Relaxed crystal structures

Na2FeCl4 (Pbam), relaxed in r2SCAN+U:
{"group": "Pbam", "cell": {"a": 6.879, "b": 11.699, "c": 3.827}, "sites": [["Na", "4g", 0.0849, 0.3216, 0], ["Fe", "2b", 0, 0, 0.5], ["Cl", "4g", 0.2357, 0.0459, 0], ["Cl", "4h", 0.1208, 0.8049, 0.5]]}

FeOCl (Pca21), relaxed in r2SCAN+U:
{"group": "Pca2_1", "cell": {"a": 5.817, "b": 8.429, "c": 5.227}, "sites": [["Fe", "4a", 0.0895, 0.1008, 0], ["O", "4a", 0.1218, 0.0421, 0.3512], ["Cl", "4a", -0.0024, 0.3374, 0.8906]]}

FeCl3 (Imm2), relaxed in r2SCAN+U:
{"group": "Imm2", "cell": {"a": 3.725, "b": 11.329, "c": 5.421}, "sites": [["Fe", "2a", 0, 0, 0], ["Cl", "2b", 0, 0.5, 0.2451], ["Cl", "4d", 0, 0.1582, 0.2166]]}

FeOCl (Imm2), relaxed in r2SCAN+U:
{"group": "Imm2", "cell": {"a": 3.67, "b": 10.766, "c": 8.827}, "sites": [["Fe", "2a", 0, 0, 0], ["Fe", "4d", 0, 0.3535, 0.7091], ["O", "2b", 0, 0.5, 0.5548], ["O", "4d", 0, 0.1433, 0.151], ["Cl", "2b", 0, 0.5, 0.9089], ["Cl", "4d", 0, 0.1496, 0.7905]]}

FeCl3 (R-3c), relaxed in r2SCAN+U:
{"group": "R-3c", "cell": {"a": 6.058, "c": 16.39}, "sites": [["Fe", "6b", 0, 0, 0], ["Cl", "18e", 0.6486, 0, 0.25]]}

Fe2OCl4 (Amm2), relaxed in r2SCAN+U:
{"group": "Amm2", "cell": {"a": 3.715, "b": 16.467, "c": 6.32}, "sites": [["Fe", "4d", 0, 0.1055, 0], ["O", "2a", 0, 0, 0.9514], ["Cl", "4d", 0, 0.1364, 0.3316], ["Cl", "4e", 0.5, 0.1626, 0.8381]]}

Fe2OCl4 (C2/m), relaxed in r2SCAN+U:
{"group": "C2/m", "cell": {"a": 15.031, "b": 3.38, "c": 7.128, "beta": 103.45}, "sites": [["Fe", "4i", 0.1205, 0, 0.0609], ["O", "2a", 0, 0, 0], ["Cl", "4i", 0.3436, 0, 0.6984], ["Cl", "4i", 0.3456, 0, 0.1524]]}

Fe6O5Cl8 (C2/m), relaxed in r2SCAN+U:
{"group": "C2/m", "cell": {"a": 32.2, "b": 3.326, "c": 7.56, "beta": 96.54}, "sites": [["Fe", "4i", 0.055, 0, 0.0273], ["Fe", "4i", 0.2783, 0, 0.8897], ["Fe", "4i", 0.2788, 0, 0.3909], ["O", "2a", 0, 0, 0], ["O", "4i", 0.2617, 0, 0.1322], ["O", "4i", 0.2615, 0, 0.632], ["Cl", "4i", 0.1682, 0, 0.0833], ["Cl", "4i", 0.1679, 0, 0.5826], ["Cl", "4i", 0.4265, 0, 0.1755], ["Cl", "4i", 0.4268, 0, 0.7517]]}

NaFe2OCl5 (P1), relaxed in r2SCAN+U:
{"group": "P1", "cell": {"a": 6.629, "b": 10.347, "c": 6.951, "alpha": 89.33, "beta": 85.28, "gamma": 67.66}, "sites": [["Na", "1a", 0.672, 0.352, 0.843], ["Na", "1a", 0.2761, 0.6171, 0.3065], ["Fe", "1a", -0.0179, 0.0172, 0.0255], ["Fe", "1a", -0.0077, 0.9535, 0.526], ["Fe", "1a", -0.0089, 0.3128, 0.2109], ["Fe", "1a", -0.0067, 0.6531, 0.7208], ["O", "1a", -0.0452, 0.1967, 0.0403], ["O", "1a", 0.0212, 0.7738, 0.5429], ["Cl", "1a", 0.2607, 0.9148, 0.2513], ["Cl", "1a", 0.2494, 0.942, 0.7569], ["Cl", "1a", 0.724, 0.0305, 0.2982], ["Cl", "1a", 0.7134, 0.0546, 0.7937], ["Cl", "1a", -0.0242, 0.231, 0.5105], ["Cl", "1a", -0.0015, 0.7397, 1.0156], ["Cl", "1a", 0.2959, 0.3538, 0.1456], ["Cl", "1a", 0.7076, 0.5136, 0.1753], ["Cl", "1a", 0.2887, 0.4578, 0.6452], ["Cl", "1a", 0.6993, 0.6077, 0.6859]]}

FeOCl (Cm), relaxed in r2SCAN+U:
{"group": "Cm", "cell": {"a": 20.885, "b": 3.263, "c": 7.632, "beta": 100.31}, "sites": [["Fe", "2a", 0.5501, 0, 0.025], ["Fe", "2a", 0.5436, 0, 0.5231], ["Fe", "2a", 0.9584, 0, 0.224], ["Fe", "2a", 0.9575, 0, 0.7314], ["Fe", "2a", 0.1982, 0, 0.099], ["O", "2a", 0.9818, 0, 0.9894], ["O", "2a", 0.9819, 0, 0.4896], ["O", "2a", 0.5213, 0, 0.2599], ["O", "2a", 0.5209, 0, 0.7631], ["O", "2a", 0.1095, 0, 0.055], ["Cl", "2a", 0.3737, 0, 0.1865], ["Cl", "2a", 0.3731, 0, 0.6853], ["Cl", "2a", 0.1274, 0, 0.5651], ["Cl", "2a", 0.7283, 0, 0.3219], ["Cl", "2a", 0.7288, 0, 0.9062]]}

Fe6O5Cl8 (Cm), relaxed in r2SCAN+U:
{"group": "Cm", "cell": {"a": 33.523, "b": 3.772, "c": 6.611, "beta": 95.66}, "sites": [["Fe", "2a", 0.0277, 0, 0.2638], ["Fe", "2a", 0.0277, 0, 0.7644], ["Fe", "2a", 0.4725, 0, 0.9868], ["Fe", "2a", 0.4726, 0, 0.4864], ["Fe", "2a", 0.1981, 0, 0.5217], ["Fe", "2a", 0.3022, 0, 0.5737], ["O", "2a", 0.9888, 0, 0.9946], ["O", "2a", 0.989, 0, 0.4948], ["O", "2a", 0.5114, 0, 0.2556], ["O", "2a", 0.5114, 0, 0.7562], ["O", "2a", 0.2501, 0, 0.5007], ["Cl", "2a", 0.0791, 0, 0.04], ["Cl", "2a", 0.079, 0, 0.5395], ["Cl", "2a", 0.4212, 0, 0.2112], ["Cl", "2a", 0.4213, 0, 0.7105], ["Cl", "2a", 0.1828, 0, 0.8303], ["Cl", "2a", 0.3175, 0, 0.8976], ["Cl", "2a", 0.6709, 0, 0.3512], ["Cl", "2a", 0.8293, 0, 0.4303]]}

FeOCl (Pmm2), relaxed in r2SCAN+U:
{"group": "Pmm2", "cell": {"a": 3.692, "b": 3.266, "c": 4.699}, "sites": [["Fe", "1a", 0, 0, 0], ["O", "1b", 0, 0.5, 0.841], ["Cl", "1c", 0.5, 0, 0.3072]]}
